Relaxed surfaces of Co7NiSi16 (Fm-3m)

Miller indices refer to the conventional cell with roughly a = 10.7 Å. A slab's termination, or an adsorbate's site, needn't be the most stable one. Unless it was free, the lattice is the bulk crystal's, which may come from another functional.

A (111) slab with F added as an adsorbate (Co14FNi2Si32), relaxed in RPBE with the first 24 atoms held:
49
Lattice="7.6303 0 0 -3.8152 6.6081 0 0 0 24.9298" pbc="T T F"
Si 0 0 5.888
Si -1.905 3.305 5.882
Si 1.905 3.305 5.882
Si 0 6.605 5.882
Co 1.908 1.102 6.557
Co 5.722 1.102 6.557
Co 0 4.405 6.555
Co 3.815 4.405 6.557
Si 0 2.205 7.315
Si 3.815 2.203 7.283
Si -1.906 5.506 7.315
Si 1.906 5.506 7.315
Si 1.887 1.089 8.865
Si 5.744 1.089 8.865
Si 0 4.405 8.869
Si 3.815 4.43 8.865
Co 0 2.203 9.652
Ni 3.815 2.203 9.652
Co -1.908 5.507 9.652
Co 1.908 5.507 9.652
Si 0 0 10.436
Si -1.887 3.316 10.44
Si 1.887 3.316 10.44
Si 0 6.584 10.44
Si -0.002 2.203 12.009
Si 3.823 2.204 12.034
Si -1.911 5.513 12
Si 1.911 5.516 12.008
Co 1.91 3.309 12.741
Co -0.005 0.008 12.76
Co 3.82 0.001 12.771
Co -1.902 3.307 12.772
Si 1.907 1.1 13.503
Si 5.726 1.106 13.53
Si 0.003 4.409 13.481
Si 3.822 4.416 13.503
Si 0 0.012 15.102
Si 3.811 0.022 15.121
Si 1.922 3.307 15.061
Si 5.712 3.315 15.122
Co 1.907 1.118 15.807
Ni 0.009 4.412 15.829
Co 3.811 4.416 15.807
Co 5.718 1.117 15.853
Si 0.015 2.179 16.511
Si 3.799 2.224 16.488
Si 1.945 5.523 16.509
Si -1.945 5.542 16.606
F -1.851 5.499 18.24

A (111) slab with F added as an adsorbate (Co14FNi2Si32), relaxed in RPBE with the first 24 atoms held:
49
Lattice="7.6303 0 0 -3.8152 6.6081 0 0 0 24.9298" pbc="T T F"
Si 0 2.162 5.879
Si 3.815 2.203 5.897
Si -1.943 5.527 5.879
Si 1.943 5.527 5.879
Ni 0 4.405 6.543
Co 1.911 1.103 6.563
Co 5.72 1.103 6.563
Co 3.815 4.402 6.563
Si 0 0 7.337
Si 3.815 0.015 7.334
Si 1.921 3.296 7.334
Si 5.709 3.296 7.334
Si 1.904 1.099 8.885
Si 5.726 1.099 8.885
Si 0 4.405 8.909
Si 3.815 4.41 8.885
Co 0 0 9.662
Co 3.815 0 9.662
Co -1.908 3.304 9.662
Co 1.908 3.304 9.662
Si 0 2.198 10.44
Si 3.815 2.203 10.415
Si -1.911 5.509 10.44
Si 1.911 5.509 10.44
Si 0 0 12.002
Si -1.884 3.318 12.006
Si 1.884 3.318 12.006
Si 0 6.581 12.006
Co 0 2.207 12.778
Ni 3.815 2.203 12.753
Co -1.903 5.504 12.779
Co 1.904 5.504 12.778
Si 1.883 1.087 13.515
Si 5.748 1.087 13.515
Si 0 4.405 13.533
Si 3.815 4.434 13.515
Si 0 2.196 15.137
Si 3.815 2.203 15.11
Si -1.914 5.51 15.137
Si 1.913 5.51 15.137
Co 1.912 1.104 15.806
Co 5.717 1.104 15.805
Co 0 4.406 15.85
Co 3.815 4.4 15.806
Si 3.815 0.015 16.483
Si 1.92 3.297 16.483
Si 5.71 3.296 16.483
Si -0.001 0.001 16.601
F 7.628 0.002 18.238
